Relaxed structures: Ca3Zr3Te3SO17

A second S atom was put on O sites at different distances from the first, in S-doped CaZrTeO6. All runs used one cell of 27 atoms, in which the atoms and the lattice relaxed.

Ca3Zr3Te3SO17 (P1), relaxed in HSE06:
27
Lattice="5.2345 0.0463 4.9293 -2.8852 4.7431 5.2651 -2.8563 -4.6003 5.146" pbc="T T T"
O -1.006 -1.795 3.608
O -1.174 1.772 3.8
S 1.91 0.004 4.021
Ca -0.63 -0.08 5.197
O 0.606 -1.673 6.491
O -1.883 -2.814 6.639
O 3.326 0.263 6.591
O 0.871 1.659 6.55
O -2.41 0.207 6.663
O -2.126 2.974 6.655
Zr 2.472 -1.451 7.387
Zr -0.226 3.109 7.484
Te -0.234 -2.964 7.637
Te 2.492 1.651 7.613
Te -2.983 1.661 7.795
Zr -2.942 -1.441 7.862
O 1.442 -2.821 8.596
O -1.047 -1.541 8.705
O 1.87 0.157 8.666
O -1.303 1.703 8.704
O 1.547 2.932 8.66
O -3.663 0.233 8.886
Ca 2.327 -4.492 10.05
Ca -0.07 0.133 10.108
O 0.65 1.834 11.642
O 0.497 -1.615 11.682
O -2.526 0.298 11.807

Ca3Zr3Te3SO17 (P1), relaxed in PBEsol:
27
Lattice="5.2476 0.0479 4.877 -2.8835 4.7594 5.2013 -2.8436 -4.5931 5.0688" pbc="T T T"
O -1.024 -1.781 3.586
O -1.163 1.788 3.798
S 1.918 -0.043 3.989
Ca -0.632 -0.079 5.128
O 0.62 -1.65 6.381
O 0.878 1.654 6.437
O -1.884 -2.804 6.534
O 3.379 0.276 6.501
O -2.124 3.013 6.549
O -2.4 0.216 6.563
Zr 2.485 -1.436 7.264
Zr -0.213 3.119 7.35
Te -0.217 -2.964 7.545
Te 2.508 1.665 7.531
Te -2.979 1.683 7.707
Zr -2.923 -1.425 7.772
O 1.478 -2.808 8.506
O -1.035 -1.523 8.626
O 1.882 0.147 8.581
O -1.276 1.725 8.614
O 1.536 2.955 8.576
O -3.671 0.241 8.809
Ca 2.367 -4.469 9.919
Ca -0.049 0.15 9.983
O 0.537 -1.578 11.516
O 0.658 1.851 11.476
O -2.484 0.316 11.617

Ca3Zr3Te3SO17 (P1), relaxed in r2SCAN:
27
Lattice="5.2519 0.048 4.8976 -2.8797 4.7622 5.2166 -2.8489 -4.6121 5.0935" pbc="T T T"
O -1.01 -1.797 3.594
O -1.169 1.787 3.797
S 1.916 -0.013 3.995
Ca -0.625 -0.079 5.151
O 0.623 -1.67 6.412
O 3.377 0.277 6.543
O 0.887 1.654 6.48
O -1.871 -2.825 6.56
O -2.401 0.212 6.594
O -2.121 2.994 6.58
Zr 2.49 -1.442 7.311
Zr -0.211 3.122 7.395
Te -0.212 -2.974 7.565
Te 2.512 1.662 7.564
Te -2.977 1.672 7.73
Zr -2.928 -1.441 7.794
O 1.467 -2.825 8.532
O -1.028 -1.542 8.64
O 1.882 0.158 8.612
O -1.287 1.709 8.639
O 1.556 2.951 8.604
O -3.669 0.236 8.826
Ca 2.362 -4.498 9.961
Ca -0.073 0.141 10.036
O 0.671 1.845 11.531
O 0.523 -1.608 11.572
O -2.476 0.307 11.672

Ca3Zr3Te3S2O16 (P1), close pair, relaxed in HSE06:
27
Lattice="5.1004 0.0235 4.859 -3.1121 4.7593 5.4908 -3.0672 -4.6444 5.3996" pbc="T T T"
O -1.068 -1.917 3.821
S 1.447 0.068 3.825
O -1.317 1.887 3.957
Ca -0.873 -0.013 5.467
S 3.243 0.152 6.291
O 0.333 -1.729 6.74
O -2.196 -2.676 6.788
O 0.504 1.663 6.751
O -2.788 0.179 6.929
O -2.412 2.855 6.884
Zr 2.192 -1.637 7.697
Te 2.204 1.693 7.702
Te -0.598 -2.991 7.841
Zr -0.549 3.124 7.795
Te -3.277 1.639 8.103
Zr -3.261 -1.485 8.155
O 1.122 -3.049 8.77
O 1.708 0.122 8.791
O 1.274 2.934 8.825
O -1.306 -1.544 8.945
O -1.575 1.694 8.989
O -3.853 0.191 9.232
Ca -0.257 0.116 10.322
Ca -5.682 0.148 10.746
O 0.146 1.764 12.012
O -0.056 -1.522 12.057
O -3.309 0.247 12.2

Ca3Zr3Te3S2O16 (P1), close pair, relaxed in PBEsol:
27
Lattice="5.0788 0.0283 4.784 -3.144 4.762 5.4585 -3.0961 -4.6314 5.3557" pbc="T T T"
O -1.078 -1.89 3.824
S 1.406 0.035 3.782
O -1.313 1.883 3.954
Ca -0.931 -0.014 5.423
S 3.208 0.134 6.186
O -2.266 -2.648 6.707
O 0.291 -1.698 6.662
O 0.444 1.649 6.654
O -2.457 2.872 6.79
O -2.852 0.184 6.851
Zr 2.147 -1.628 7.623
Te 2.172 1.697 7.601
Zr -0.585 3.13 7.703
Te -0.649 -2.982 7.769
Te -3.321 1.663 8.046
Zr -3.299 -1.468 8.116
O 1.099 -3.061 8.695
O 1.681 0.116 8.727
O 1.236 2.957 8.737
O -1.344 -1.515 8.895
O -1.593 1.707 8.925
O -3.904 0.203 9.189
Ca -0.249 0.137 10.216
Ca -5.733 0.17 10.676
O -0.104 -1.492 11.909
O 0.059 1.795 11.877
O -3.402 0.26 12.054

Ca3Zr3Te3S2O16 (P1), close pair, relaxed in r2SCAN:
27
Lattice="5.1043 0.0262 4.8158 -3.1334 4.7678 5.4645 -3.0876 -4.6456 5.3679" pbc="T T T"
O -1.073 -1.919 3.821
S 1.416 0.071 3.79
O -1.332 1.898 3.966
Ca -0.913 -0.023 5.435
S 3.259 0.158 6.244
O -2.217 -2.657 6.715
O 0.324 -1.714 6.676
O 0.481 1.658 6.698
O -2.441 2.859 6.826
O -2.825 0.177 6.877
Zr 2.184 -1.632 7.641
Te 2.19 1.704 7.652
Zr -0.571 3.135 7.742
Te -0.615 -2.986 7.778
Zr -3.283 -1.491 8.121
Te -3.304 1.645 8.063
O 1.113 -3.061 8.714
O 1.701 0.125 8.752
O 1.255 2.953 8.781
O -1.315 -1.53 8.894
O -1.59 1.694 8.947
O -3.882 0.189 9.195
Ca -0.258 0.126 10.255
Ca -5.72 0.148 10.68
O 0.113 1.774 11.925
O -0.088 -1.506 11.973
O -3.347 0.257 12.099

Ca3Zr3Te3S2O16 (P1), middle pair, relaxed in HSE06:
27
Lattice="5.3386 0.2833 5.1326 -2.8961 5.0726 5.6578 -2.8353 -4.3761 5.0479" pbc="T T T"
O -1.25 1.878 3.918
S -1.054 -1.676 4.027
S 1.937 -0.024 4.212
Ca -2.584 -3.995 5.153
Ca -0.429 0.602 5.638
O 0.563 -1.276 6.695
O 0.955 2.2 6.75
O 3.403 0.693 6.771
O -1.888 -2.5 6.885
O -2.402 0.624 6.853
O -2.021 3.396 6.981
Zr 2.485 -1.083 7.347
Te -0.214 -2.626 7.843
Te 2.559 2.01 7.87
Zr -0.135 3.547 7.919
Zr -2.943 -1.074 8.013
Te -2.924 2.04 8.052
O 1.503 -2.474 8.68
O 1.83 0.467 8.732
O -1.048 -1.228 8.921
O -1.192 1.991 8.926
O 1.581 3.168 9.009
O -3.59 0.547 9.111
Ca 0.083 0.531 10.246
O 0.63 -0.97 11.955
O 0.787 2.555 12.159
O -2.582 1.037 12.28

Ca3Zr3Te3S2O16 (P1), middle pair, relaxed in PBEsol:
27
Lattice="5.3094 0.3688 5.0205 -2.917 5.1923 5.6525 -2.8488 -4.308 4.8903" pbc="T T T"
S -1.101 -1.579 3.883
O -1.275 1.913 3.919
S 1.902 -0.098 4.174
Ca -2.561 -3.831 5.069
Ca -0.487 0.672 5.602
O 0.493 -1.18 6.498
O 3.419 0.867 6.544
O 0.897 2.341 6.571
O -2.507 0.743 6.722
O -1.961 -2.365 6.758
O -2.059 3.542 6.873
Zr 2.434 -0.938 7.042
Te -0.251 -2.525 7.706
Te 2.531 2.137 7.686
Zr -0.177 3.677 7.766
Zr -2.956 -0.941 7.97
Te -2.969 2.18 7.977
O 1.53 -2.368 8.438
O 1.823 0.529 8.496
O -1.07 -1.124 8.795
O -1.204 2.113 8.812
O 1.455 3.132 8.946
O -3.646 0.687 9.051
Ca 0.368 1.055 10.195
O 0.577 -0.685 11.735
O 0.708 2.766 11.915
O -2.694 1.262 12.072

Ca3Zr3Te3S2O16 (P1), middle pair, relaxed in r2SCAN:
27
Lattice="5.3495 0.2773 5.0632 -2.9003 5.0854 5.5728 -2.8346 -4.392 4.9788" pbc="T T T"
O -1.258 1.884 3.904
S -1.086 -1.658 3.954
S 1.947 -0.067 4.189
Ca -2.589 -4.001 5.09
Ca -0.438 0.584 5.579
O 0.55 -1.295 6.574
O 0.966 2.199 6.613
O -2.435 0.598 6.733
O 3.461 0.709 6.653
O -1.895 -2.535 6.815
O -2.033 3.391 6.844
Zr 2.49 -1.078 7.168
Te -0.2 -2.642 7.756
Te 2.574 2.013 7.752
Zr -0.137 3.546 7.773
Te -2.94 2.034 7.932
Zr -2.929 -1.086 7.954
O 1.539 -2.487 8.551
O 1.832 0.449 8.583
O -1.023 -1.225 8.833
O -1.194 1.978 8.796
O 1.56 3.139 8.912
O -3.614 0.55 9.02
Ca 0.166 0.644 10.176
O 0.647 -0.962 11.797
O 0.774 2.515 11.935
O -2.578 1.03 12.086

Ca3Zr3Te3S2O16 (P1), far pair, relaxed in HSE06:
27
Lattice="5.4852 0.4302 5.3418 -2.6683 5.0736 5.6924 -2.7783 -4.3671 4.9794" pbc="T T T"
O -0.973 -1.73 3.524
O -1.076 1.818 3.951
S 2.045 0.152 4.29
Ca -0.604 -0.139 5.324
O -1.514 -2.12 6.745
O 0.919 -1.106 6.867
O -1.949 0.661 7.01
O 3.558 0.826 7.044
O 1.351 2.501 6.974
O -1.735 3.513 7.096
Te 0.023 -2.487 7.843
Zr 2.678 -0.849 7.969
Zr 0.109 3.683 8.035
Zr -2.701 -1.014 8.07
Te -2.63 2.098 8.111
Te 2.88 2.251 8.117
O 1.661 -2.412 8.899
O -0.843 -1.185 9.024
O 2.088 0.756 9.125
O -1.013 2.186 9.126
O -3.328 0.629 9.158
O 1.952 3.535 9.17
Ca -0.046 0.462 10.475
Ca 2.396 5.149 10.876
S 1.063 2.72 11.902
O 1.09 -0.781 12.136
O -2.083 1.163 12.348

Ca3Zr3Te3S2O16 (P1), far pair, relaxed in PBEsol:
27
Lattice="5.5134 0.4376 5.3163 -2.6173 5.0854 5.605 -2.7381 -4.3745 4.8941" pbc="T T T"
O -0.978 -1.717 3.512
O -1.037 1.809 3.926
S 2.082 0.129 4.28
Ca -0.568 -0.159 5.248
O -1.46 -2.114 6.623
O 0.99 -1.096 6.752
O 1.421 2.534 6.848
O -1.889 0.648 6.902
O 3.633 0.821 6.956
O -1.672 3.539 6.975
Te 0.088 -2.501 7.732
Zr 2.718 -0.832 7.909
Zr 0.165 3.689 7.92
Zr -2.63 -1.016 7.987
Te -2.581 2.105 7.998
Te 2.947 2.268 8.029
O 1.739 -2.431 8.805
O -0.778 -1.178 8.933
O 2.108 0.773 9.041
O -0.945 2.197 9.027
O -3.294 0.623 9.068
O 2.002 3.572 9.077
Ca -0.025 0.478 10.393
Ca 2.503 5.166 10.748
S 1.146 2.753 11.74
O 1.22 -0.755 11.973
O -1.955 1.151 12.118

Ca3Zr3Te3S2O16 (P1), far pair, relaxed in r2SCAN:
27
Lattice="5.5231 0.4202 5.3322 -2.6298 5.0746 5.6141 -2.7462 -4.3908 4.9276" pbc="T T T"
O -0.976 -1.733 3.514
O -1.058 1.811 3.931
S 2.065 0.146 4.287
Ca -0.578 -0.164 5.263
O -1.469 -2.162 6.666
O 0.968 -1.128 6.786
O -1.894 0.637 6.945
O 1.419 2.499 6.888
O 3.645 0.812 6.989
O -1.678 3.503 7.011
Te 0.079 -2.523 7.768
Zr 2.719 -0.858 7.91
Zr -2.646 -1.042 8.012
Te -2.59 2.084 8.03
Zr 0.161 3.663 7.966
Te 2.947 2.244 8.054
O 1.723 -2.446 8.832
O -0.784 -1.203 8.954
O -3.314 0.611 9.091
O 2.118 0.755 9.057
O -0.97 2.168 9.062
O 2.022 3.554 9.093
Ca -0.034 0.444 10.437
Ca 2.544 5.167 10.777
S 1.159 2.7 11.778
O 1.204 -0.809 12.024
O -1.976 1.119 12.183
